Relaxed structures from a DFT study of the reaction N-H* + InMe3 → N-InMe2* + CH4 (first ligand exchange) on α-cristobalite SiO2(101) with 4.9 NH2 per nm²

They can include metastable forms, forms that only their symmetry keeps from distorting, and reference structures, such as a clean host or a free molecule. Many lattices were held, and may come from another functional. Learned potentials proposed many of the starting structures, and made any amorphous part.

A slab (24 H, 8 N, 56 O and 32 Si atoms), relaxed in r2SCAN+rVV10 with the first 40 atoms held:
120
Lattice="12.8567 0 0 -2.0524 12.6918 0 0 0 25" pbc="T T F"
H 7.08 2.814 6
H 3.353 5.987 6
H -0.375 9.16 6
H 8.755 12.333 6
H 1.73 0.184 6.474
H 10.859 3.357 6.474
H 7.132 6.53 6.474
H 3.405 9.703 6.474
O 5.86 1.102 7.332
O 2.133 4.275 7.332
O 11.262 7.448 7.332
O 7.535 10.621 7.332
Si 6.589 2.542 7.355
Si 2.862 5.715 7.355
Si -0.866 8.888 7.355
Si 8.264 12.061 7.355
Si 2.254 0.294 7.843
O 9.266 0.518 7.774
Si 11.383 3.467 7.843
O 5.539 3.691 7.774
Si 7.656 6.64 7.843
O 1.812 6.864 7.774
Si 3.929 9.813 7.843
O 10.942 10.037 7.774
O 0 2.816 7.898
O 9.129 5.989 7.898
O 5.402 9.162 7.898
O 1.675 12.335 7.898
Si 5.232 0.017 8.345
O 2.383 1.84 8.29
Si 1.505 3.19 8.345
O 11.512 5.013 8.29
Si 10.634 6.363 8.345
O 7.785 8.186 8.29
Si 6.907 9.536 8.345
O 4.058 11.358 8.29
O 7.806 2.577 8.414
O 4.078 5.75 8.414
O 0.351 8.923 8.414
O 9.48 12.096 8.414
Si 5.377 4.895 8.845
Si 10.776 11.237 8.846
Si 9.106 1.72 8.856
O 10.41 2.674 8.867
O 6.682 5.847 8.867
Si 1.649 8.066 8.852
O 2.954 9.021 8.867
O -0.773 12.188 8.869
O 5.256 0.643 9.836
O 1.558 3.813 9.834
O 10.671 7 9.824
O 6.944 10.173 9.825
O 5.159 4.326 10.338
O 1.445 7.495 10.349
O 10.54 10.639 10.326
O 8.927 1.157 10.363
Si 4.662 0.386 11.309
O 0.205 2.139 11.318
Si 0.937 3.582 11.304
O 9.29 5.364 11.338
Si 10.071 6.782 11.302
O 5.544 8.533 11.324
Si 6.338 9.942 11.296
O 1.83 11.661 11.324
O -0.079 4.784 11.635
O 9.046 7.985 11.633
O 5.323 11.152 11.634
O 3.637 1.573 11.702
Si 5.736 4.512 11.836
Si -1.72 10.819 11.817
Si 9.465 1.346 11.881
O 7.203 3.856 11.948
Si 2.002 7.64 11.861
O -0.253 10.151 11.902
O 3.482 7.006 11.973
O 10.938 0.712 12.063
O -1.57 12.381 12.201
O 9.556 2.897 12.322
O 5.859 6.063 12.279
O 2.123 9.196 12.312
O 5.847 0.418 12.407
Si 12.485 1.062 12.383
O 2.122 3.614 12.418
Si 8.711 4.279 12.391
O 11.271 6.824 12.382
Si 4.997 7.432 12.38
O 7.529 9.965 12.389
Si 1.25 10.555 12.358
Si 3.439 2.753 12.792
O 4.728 3.736 12.837
Si -0.314 5.902 12.802
Si 8.844 9.104 12.795
Si 5.121 12.262 12.802
O 8.464 0.546 12.876
O 1.008 6.85 12.858
O 10.148 10.07 12.861
N 8.866 4.951 13.948
N 5.201 8.088 13.943
N 1.376 11.207 13.941
N -0.199 1.698 13.96
H 8.679 5.945 14.064
H 5.005 9.08 14.064
H 0.869 12.075 14.087
H 0.754 1.697 14.312
N 3.159 2.025 14.325
N -0.656 5.21 14.313
N 8.588 8.368 14.308
N 4.87 11.518 14.315
H -0.256 4.291 14.471
H 11.197 5.138 14.472
H 3.915 1.424 14.638
H 7.619 8.294 14.602
H 3.905 11.443 14.616
H 12.031 1.339 14.668
H 8.515 4.433 14.742
H 4.831 7.568 14.727
H 1.146 10.568 14.692
H 2.949 2.674 15.075
H 9.207 8.564 15.079
H 5.493 11.708 15.083

A slab (2 C, 29 H, 1 In, 8 N, 56 O and 32 Si atoms), relaxed in r2SCAN+rVV10 with the first 40 atoms held:
128
Lattice="12.8567 0 0 -2.0524 12.6918 0 0 0 25" pbc="T T F"
H 7.08 2.814 6
H 3.353 5.987 6
H -0.375 9.16 6
H 8.755 12.333 6
H 1.73 0.184 6.474
H 10.859 3.357 6.474
H 7.132 6.53 6.474
H 3.405 9.703 6.474
O 5.86 1.102 7.332
O 2.133 4.275 7.332
O 11.262 7.448 7.332
O 7.535 10.621 7.332
Si 6.589 2.542 7.355
Si 2.862 5.715 7.355
Si -0.866 8.888 7.355
Si 8.264 12.061 7.355
Si 2.254 0.295 7.843
O 9.267 0.518 7.774
Si 11.383 3.467 7.843
O 5.539 3.691 7.774
Si 7.656 6.64 7.843
O 1.812 6.864 7.774
Si 3.929 9.813 7.843
O 10.941 10.037 7.774
O 0 2.816 7.898
O 9.129 5.989 7.898
O 5.402 9.162 7.898
O 1.675 12.335 7.898
Si 5.232 0.017 8.345
O 2.383 1.84 8.29
Si 1.505 3.19 8.345
O 11.512 5.013 8.29
Si 10.634 6.363 8.345
O 7.785 8.186 8.29
Si 6.907 9.536 8.345
O 4.058 11.358 8.29
O 7.806 2.577 8.414
O 4.078 5.75 8.414
O 0.351 8.923 8.414
O 9.481 12.096 8.414
Si 5.374 4.894 8.848
Si 9.104 1.721 8.853
O 10.409 2.673 8.867
O 6.684 5.842 8.869
Si 1.649 8.065 8.852
O 2.955 9.019 8.866
Si 10.779 11.238 8.852
O -0.773 12.191 8.868
O 5.26 0.652 9.826
O 1.552 3.823 9.822
O 10.707 6.981 9.834
O 6.929 10.164 9.829
O 5.147 4.331 10.348
O 1.435 7.496 10.345
O 10.564 10.667 10.349
O 8.893 1.185 10.366
Si 4.648 0.422 11.298
O 0.146 2.179 11.314
Si 0.918 3.605 11.286
O 9.259 5.34 11.281
Si 10.073 6.751 11.291
O 5.513 8.527 11.328
Si 6.314 9.935 11.298
O 1.817 11.696 11.33
O 3.626 1.627 11.634
O -0.091 4.822 11.591
O 9.053 7.965 11.589
O 5.313 11.153 11.641
Si 9.448 1.345 11.877
Si 5.68 4.511 11.86
Si 1.963 7.661 11.866
Si -1.736 10.837 11.86
O 10.921 0.714 12.005
O 7.158 3.861 11.992
O 3.44 7.012 12.002
O -0.261 10.2 11.988
O 9.538 2.906 12.341
Si 8.679 4.271 12.333
O 5.811 6.059 12.31
O 2.099 9.219 12.295
O -1.636 12.391 12.296
O 5.847 0.45 12.383
Si 12.456 1.096 12.388
O 2.105 3.618 12.386
Si 4.954 7.442 12.395
O 7.513 9.931 12.382
Si 1.262 10.602 12.391
O 11.187 6.702 12.456
Si 3.405 2.743 12.797
Si -0.317 5.86 12.842
Si 8.827 9.065 12.767
Si 5.1 12.275 12.8
O 8.452 0.555 12.879
O 4.705 3.717 12.878
O 0.948 6.894 12.857
O 10.124 10.035 12.861
N -0.163 1.76 13.941
N 8.763 5.025 13.924
H 8.619 6.047 13.889
H -0.388 2.752 14.04
N 5.172 8.109 13.952
N 1.487 11.26 13.95
H 5.011 9.109 14.063
H 1.294 12.252 14.079
N 8.54 8.255 14.241
N 3.154 1.991 14.304
N -0.55 5.071 14.299
N 4.85 11.528 14.311
H 8.018 4.664 14.519
H 7.571 8.27 14.547
H 2.175 1.877 14.556
H 3.874 11.424 14.572
H 12.298 1.254 14.723
H 4.775 7.613 14.739
H 1.135 10.736 14.741
H 0.299 4.898 14.825
H 9.175 8.368 15.017
H 3.712 2.27 15.096
H 5.414 11.817 15.097
H 10 2.15 15.197
In 10.549 4.832 15.468
C 10.212 2.767 16.073
H 10.68 7.433 16.352
H 11.091 2.361 16.583
C 10.136 6.561 16.725
H 9.367 2.698 16.763
H 9.068 6.789 16.755
H 10.466 6.37 17.749

A slab (2 C, 29 H, 1 In, 8 N, 56 O and 32 Si atoms), relaxed in r2SCAN+rVV10 with the first 40 atoms held:
128
Lattice="12.8567 0 0 -2.0524 12.6918 0 0 0 25" pbc="T T F"
H 7.08 2.814 6
H 3.353 5.987 6
H -0.375 9.16 6
H 8.755 12.333 6
H 1.73 0.184 6.474
H 10.859 3.357 6.474
H 7.132 6.53 6.474
H 3.405 9.703 6.474
O 5.86 1.102 7.332
O 2.133 4.275 7.332
O 11.262 7.448 7.332
O 7.535 10.621 7.332
Si 6.589 2.542 7.355
Si 2.862 5.715 7.355
Si -0.866 8.888 7.355
Si 8.264 12.061 7.355
Si 2.254 0.295 7.843
O 9.267 0.518 7.774
Si 11.383 3.467 7.843
O 5.539 3.691 7.774
Si 7.656 6.64 7.843
O 1.812 6.864 7.774
Si 3.929 9.813 7.843
O 10.941 10.037 7.774
O 0 2.816 7.898
O 9.129 5.989 7.898
O 5.402 9.162 7.898
O 1.675 12.335 7.898
Si 5.232 0.017 8.345
O 2.383 1.84 8.29
Si 1.505 3.19 8.345
O 11.512 5.013 8.29
Si 10.634 6.363 8.345
O 7.785 8.186 8.29
Si 6.907 9.536 8.345
O 4.058 11.358 8.29
O 7.806 2.577 8.414
O 4.078 5.75 8.414
O 0.351 8.923 8.414
O 9.481 12.096 8.414
Si 9.102 1.716 8.85
O 10.408 2.671 8.866
Si 5.38 4.893 8.858
O 6.681 5.853 8.865
Si 1.651 8.066 8.851
O 2.956 9.02 8.869
Si 10.778 11.239 8.853
O -0.772 12.19 8.869
O 5.259 0.657 9.823
O 1.544 3.826 9.822
O 10.649 6.996 9.832
O 6.925 10.213 9.803
O 8.895 1.105 10.331
O 5.208 4.347 10.371
O 1.448 7.506 10.354
O 10.574 10.674 10.359
Si 4.65 0.454 11.297
O 0.146 2.191 11.331
Si 0.928 3.609 11.292
Si 10.068 6.752 11.314
O 5.563 8.545 11.288
Si 6.306 9.981 11.264
O 1.808 11.732 11.346
O 9.274 5.355 11.372
O 3.639 1.668 11.625
O -0.091 4.824 11.602
O 5.268 11.156 11.634
O 9.03 7.95 11.677
Si 9.467 1.309 11.831
Si 5.762 4.528 11.888
Si 2.008 7.691 11.861
Si -1.718 10.862 11.866
O 10.938 0.652 11.972
O 3.489 7.063 11.991
O -0.252 10.21 12.009
O 7.228 3.894 12.066
O 9.593 2.863 12.21
O 5.857 6.093 12.319
O 2.116 9.248 12.291
O 7.539 10.038 12.313
O -1.607 12.411 12.305
O 5.853 0.484 12.377
Si 12.445 1.098 12.388
O 2.121 3.646 12.38
O 11.275 6.817 12.387
Si 5.011 7.471 12.372
Si 1.272 10.627 12.401
Si 8.775 4.25 12.462
Si 8.815 9.144 12.731
Si 3.436 2.786 12.791
Si -0.278 5.926 12.783
Si 5.097 12.294 12.787
O 8.472 0.535 12.858
O 4.731 3.757 12.877
O 1.019 6.898 12.871
O 10.128 10.071 12.878
N -0.208 1.762 13.944
N 5.262 8.193 13.905
N 9.104 4.765 14.03
H 4.977 9.166 14.019
N 1.505 11.276 13.963
H -0.342 2.765 14.066
H 1.325 12.27 14.095
N 3.188 2.024 14.298
N -0.515 5.13 14.272
H 7.34 8.488 14.324
N 8.375 8.473 14.296
N 4.844 11.542 14.3
H 2.209 1.913 14.549
H 11.351 4.979 14.467
H 3.859 11.425 14.531
H 9.111 3.947 14.638
H 12.283 1.26 14.741
H 5.001 7.66 14.726
H 1.156 10.753 14.755
H 3.729 2.345 15.088
H -0.049 5.503 15.086
H 8.703 9.072 15.051
H 5.353 11.9 15.096
H 6 5.736 15.326
In 8.656 6.374 15.357
H 11.153 7.411 15.754
C 6.645 6.083 16.137
C 10.434 6.979 16.454
H 6.227 6.991 16.579
H 6.659 5.31 16.911
H 10.909 6.131 16.955
H 10.193 7.725 17.217

A slab (2 C, 29 H, 1 In, 8 N, 56 O and 32 Si atoms), relaxed in r2SCAN+rVV10 with the first 40 atoms held:
128
Lattice="12.8567 0 0 -2.0524 12.6918 0 0 0 25" pbc="T T F"
H 7.08 2.814 6
H 3.353 5.987 6
H -0.375 9.16 6
H 8.755 12.333 6
H 1.73 0.184 6.474
H 10.859 3.357 6.474
H 7.132 6.53 6.474
H 3.405 9.703 6.474
O 5.86 1.102 7.332
O 2.133 4.275 7.332
O 11.262 7.448 7.332
O 7.535 10.621 7.332
Si 6.589 2.542 7.355
Si 2.862 5.715 7.355
Si -0.866 8.888 7.355
Si 8.264 12.061 7.355
Si 2.254 0.295 7.843
O 9.267 0.518 7.774
Si 11.383 3.467 7.843
O 5.539 3.691 7.774
Si 7.656 6.64 7.843
O 1.812 6.864 7.774
Si 3.929 9.813 7.843
O 10.941 10.037 7.774
O 0 2.816 7.898
O 9.129 5.989 7.898
O 5.402 9.162 7.898
O 1.675 12.335 7.898
Si 5.232 0.017 8.345
O 2.383 1.84 8.29
Si 1.505 3.19 8.345
O 11.512 5.013 8.29
Si 10.634 6.363 8.345
O 7.785 8.186 8.29
Si 6.907 9.536 8.345
O 4.058 11.358 8.29
O 7.806 2.577 8.414
O 4.078 5.75 8.414
O 0.351 8.923 8.414
O 9.481 12.096 8.414
Si 1.651 8.066 8.846
Si 10.777 11.238 8.849
Si 9.104 1.719 8.851
O 10.411 2.669 8.868
Si 5.376 4.893 8.852
O 6.681 5.845 8.867
O 2.953 9.025 8.866
O -0.773 12.192 8.87
O 5.206 0.662 9.836
O 1.554 3.844 9.804
O 10.699 6.961 9.848
O 6.956 10.185 9.817
O 8.893 1.146 10.348
O 1.461 7.484 10.335
O 10.562 10.659 10.342
O 5.172 4.321 10.354
Si 4.665 0.41 11.336
O 0.205 2.17 11.316
Si 0.918 3.624 11.257
O 9.306 5.322 11.346
Si 10.117 6.725 11.337
O 5.596 8.494 11.282
Si 6.366 9.916 11.289
O 1.832 11.686 11.361
O -0.112 4.81 11.57
O 9.104 7.944 11.662
O 5.329 11.1 11.652
Si 9.482 1.306 11.847
O 3.634 1.573 11.814
Si 2.035 7.634 11.838
Si -1.706 10.816 11.838
O 10.965 0.669 11.929
Si 5.763 4.499 11.852
O -0.234 10.161 11.93
O 7.221 3.824 11.967
O 3.518 7.006 11.952
Si 12.485 1.058 12.341
O 9.583 2.849 12.314
O 2.147 3.708 12.308
O 5.881 6.046 12.296
O 2.152 9.193 12.277
O -1.568 12.376 12.265
O 5.901 0.426 12.374
Si 8.739 4.234 12.402
Si 5.033 7.429 12.368
O 7.565 9.931 12.37
Si 1.279 10.547 12.37
O 11.275 6.718 12.471
Si 3.413 2.841 12.805
Si -0.248 5.848 12.839
O 1.041 6.849 12.83
Si 8.872 9.072 12.806
Si 5.147 12.239 12.795
O 8.516 0.49 12.863
O 4.756 3.729 12.877
O 10.168 10.053 12.874
N -0.164 1.692 13.919
N 5.249 8.121 13.911
H 12.418 2.668 14.034
N 8.913 4.879 13.963
H 5.091 9.122 14.011
N 1.452 11.147 13.969
H 8.8 5.881 14.097
H 0.996 12.033 14.155
N -0.24 5.039 14.311
N 8.604 8.357 14.325
N 4.888 11.519 14.318
H 2.059 1.881 14.43
N 2.905 2.458 14.417
H 3.793 5.549 14.533
H 7.631 8.256 14.594
H 3.917 11.417 14.594
H 12.32 1.147 14.687
H 11.712 4.751 14.668
H 4.838 7.629 14.694
H 1.222 10.499 14.713
H 8.548 4.373 14.756
H 3.582 2.111 15.085
H 2.711 6.862 15.056
H 9.196 8.587 15.107
H 5.471 11.783 15.097
C 3.108 5.88 15.316
In 1.472 4.483 15.441
H 3.647 5.932 16.266
H 0.096 2.463 16.71
C 0.805 3.212 17.069
H 1.645 2.698 17.541
H 0.304 3.812 17.833

A slab (2 C, 29 H, 1 In, 8 N, 56 O and 32 Si atoms), relaxed in r2SCAN+rVV10 with the first 40 atoms held:
128
Lattice="12.8567 0 0 -2.0524 12.6918 0 0 0 25" pbc="T T F"
H 7.08 2.814 6
H 3.353 5.987 6
H -0.375 9.16 6
H 8.755 12.333 6
H 1.73 0.184 6.474
H 10.859 3.357 6.474
H 7.132 6.53 6.474
H 3.405 9.703 6.474
O 5.86 1.102 7.332
O 2.133 4.275 7.332
O 11.262 7.448 7.332
O 7.535 10.621 7.332
Si 6.589 2.542 7.355
Si 2.862 5.715 7.355
Si -0.866 8.888 7.355
Si 8.264 12.061 7.355
Si 2.254 0.294 7.843
O 9.266 0.518 7.774
Si 11.383 3.467 7.843
O 5.539 3.691 7.774
Si 7.656 6.64 7.843
O 1.812 6.864 7.774
Si 3.929 9.813 7.843
O 10.942 10.037 7.774
O 0 2.816 7.898
O 9.129 5.989 7.898
O 5.402 9.162 7.898
O 1.675 12.335 7.898
Si 5.232 0.017 8.345
O 2.383 1.84 8.29
Si 1.505 3.19 8.345
O 11.512 5.013 8.29
Si 10.634 6.363 8.345
O 7.785 8.186 8.29
Si 6.907 9.536 8.345
O 4.058 11.358 8.29
O 7.806 2.577 8.414
O 4.078 5.75 8.414
O 0.351 8.923 8.414
O 9.48 12.096 8.414
Si 5.374 4.894 8.848
Si 9.104 1.721 8.853
O 10.41 2.673 8.868
O 6.683 5.843 8.87
Si 1.649 8.065 8.852
O 2.955 9.019 8.867
Si 10.779 11.238 8.852
O -0.773 12.191 8.868
O 5.26 0.651 9.827
O 1.553 3.822 9.823
O 10.706 6.979 9.835
O 6.932 10.165 9.828
O 5.15 4.331 10.348
O 1.436 7.496 10.345
O 10.565 10.668 10.349
O 8.891 1.186 10.365
Si 4.647 0.425 11.299
O 0.14 2.186 11.315
Si 0.918 3.61 11.286
O 9.261 5.345 11.293
Si 10.075 6.756 11.295
O 5.514 8.53 11.329
Si 6.315 9.937 11.298
O 1.811 11.702 11.333
O 3.63 1.634 11.633
O -0.085 4.831 11.589
O 9.058 7.973 11.59
O 5.315 11.158 11.638
Si 9.448 1.345 11.876
Si 5.684 4.513 11.86
Si 1.967 7.664 11.864
Si -1.736 10.84 11.86
O 10.921 0.712 11.998
O 7.162 3.862 11.995
O 3.443 7.014 11.999
O -0.261 10.201 11.988
O 9.542 2.906 12.341
Si 8.682 4.271 12.339
O 5.815 6.062 12.309
O 2.104 9.223 12.289
O -1.633 12.397 12.291
O 5.846 0.45 12.384
Si 12.454 1.098 12.384
O 2.103 3.619 12.388
Si 4.957 7.443 12.396
O 7.512 9.936 12.383
Si 1.262 10.603 12.391
O 11.193 6.712 12.458
Si 3.406 2.747 12.798
Si -0.313 5.867 12.841
Si 8.828 9.072 12.768
Si 5.101 12.276 12.8
O 8.451 0.557 12.879
O 4.706 3.721 12.878
O 0.952 6.9 12.858
O 10.123 10.044 12.863
N -0.172 1.756 13.942
N 8.766 5.017 13.935
H 8.608 6.036 13.899
H -0.418 2.742 14.045
N 5.174 8.106 13.954
N 1.486 11.254 13.953
H 5.004 9.104 14.068
H 1.278 12.242 14.088
N 8.54 8.263 14.243
N 3.151 2.001 14.306
N -0.548 5.079 14.298
N 4.853 11.528 14.31
H 8.028 4.645 14.531
H 2.174 1.894 14.568
H 7.573 8.282 14.553
H 3.879 11.427 14.578
H 12.298 1.238 14.72
H 4.783 7.603 14.739
H 1.145 10.719 14.74
H 0.305 4.845 14.794
H 9.18 8.368 15.016
H 3.729 2.248 15.094
H 5.428 11.804 15.092
H 9.978 2.177 15.254
In 10.564 4.856 15.484
C 10.243 2.797 16.115
H 10.688 7.468 16.328
H 11.146 2.386 16.575
C 10.16 6.597 16.724
H 9.09 6.816 16.777
H 9.438 2.735 16.853
H 10.516 6.421 17.742

A slab (2 C, 29 H, 1 In, 8 N, 56 O and 32 Si atoms), relaxed in r2SCAN+rVV10 with the first 40 atoms held:
128
Lattice="12.8567 0 0 -2.0524 12.6918 0 0 0 25" pbc="T T F"
H 7.08 2.814 6
H 3.353 5.987 6
H -0.375 9.16 6
H 8.755 12.333 6
H 1.73 0.184 6.474
H 10.859 3.357 6.474
H 7.132 6.53 6.474
H 3.405 9.703 6.474
O 5.86 1.102 7.332
O 2.133 4.275 7.332
O 11.262 7.448 7.332
O 7.535 10.621 7.332
Si 6.589 2.542 7.355
Si 2.862 5.715 7.355
Si -0.866 8.888 7.355
Si 8.264 12.061 7.355
Si 2.254 0.294 7.843
O 9.266 0.518 7.774
Si 11.383 3.467 7.843
O 5.539 3.691 7.774
Si 7.656 6.64 7.843
O 1.812 6.864 7.774
Si 3.929 9.813 7.843
O 10.942 10.037 7.774
O 0 2.816 7.898
O 9.129 5.989 7.898
O 5.402 9.162 7.898
O 1.675 12.335 7.898
Si 5.232 0.017 8.345
O 2.383 1.84 8.29
Si 1.505 3.19 8.345
O 11.512 5.013 8.29
Si 10.634 6.363 8.345
O 7.785 8.186 8.29
Si 6.907 9.536 8.345
O 4.058 11.358 8.29
O 7.806 2.577 8.414
O 4.078 5.75 8.414
O 0.351 8.923 8.414
O 9.48 12.096 8.414
Si 9.105 1.719 8.848
Si 5.375 4.892 8.849
O 10.407 2.678 8.866
O 6.681 5.847 8.869
Si 1.65 8.066 8.851
O 2.957 9.016 8.87
Si 10.778 11.239 8.853
O -0.773 12.191 8.868
O 5.294 0.618 9.846
O 1.555 3.837 9.819
O 10.614 7.01 9.835
O 6.955 10.188 9.806
O 8.91 1.14 10.339
O 5.159 4.318 10.344
O 1.439 7.494 10.348
O 10.577 10.667 10.354
Si 4.712 0.387 11.335
O 0.192 2.153 11.291
Si 0.963 3.574 11.292
Si 10.067 6.756 11.331
O 5.597 8.52 11.316
Si 6.318 9.97 11.259
O 1.849 11.675 11.349
O 9.291 5.337 11.356
O 5.291 11.159 11.572
O 3.7 1.606 11.657
O -0.071 4.763 11.65
Si 9.486 1.289 11.842
Si 5.747 4.476 11.84
Si 2.026 7.655 11.847
O 9.033 7.919 11.802
O 10.969 0.661 11.949
O 7.218 3.82 11.934
O 3.509 7.016 11.934
Si -1.692 10.845 11.854
O -0.233 10.174 11.971
O 9.6 2.847 12.285
O 5.885 6.035 12.272
Si 5.027 7.408 12.346
O 2.131 9.2 12.308
O 7.543 10.046 12.317
O -1.576 12.393 12.295
Si 12.484 1.083 12.369
O 2.16 3.59 12.374
Si 8.733 4.205 12.37
O 11.297 6.775 12.375
Si 1.286 10.584 12.403
O 5.874 0.384 12.464
O 8.498 0.5 12.837
Si 3.468 2.731 12.805
Si -0.259 5.899 12.796
Si 8.815 9.18 12.803
Si 5.15 12.199 12.838
O 4.764 3.712 12.875
O 1.056 6.846 12.864
O 10.156 10.072 12.874
N -0.166 1.765 13.918
N 5.235 8.05 13.921
H -0.334 2.764 14.022
N 8.906 4.819 13.963
H 4.949 9.023 14.031
N 1.468 11.224 13.966
H 8.485 5.727 14.126
H 1.344 12.224 14.102
N 3.202 2.013 14.322
N -0.523 5.182 14.317
N 5.134 11.396 14.312
H 8.942 12.012 14.341
H 7.479 8.197 14.429
N 8.322 8.776 14.411
H 2.233 1.915 14.604
H 11.365 5.078 14.597
H 4.221 11.101 14.644
H 12.274 1.264 14.694
H 8.638 4.195 14.714
H 4.879 7.509 14.699
H 1.108 10.711 14.758
H 3.814 2.208 15.099
H 0.074 5.417 15.095
H 9.007 8.434 15.074
C 8.466 12.167 15.311
H 10.132 0.496 15.354
In 6.82 10.788 15.448
H 9.198 12.006 16.105
H 5.007 9.285 16.843
H 6.591 8.493 16.954
C 6.076 9.456 16.991
H 6.22 9.879 17.988
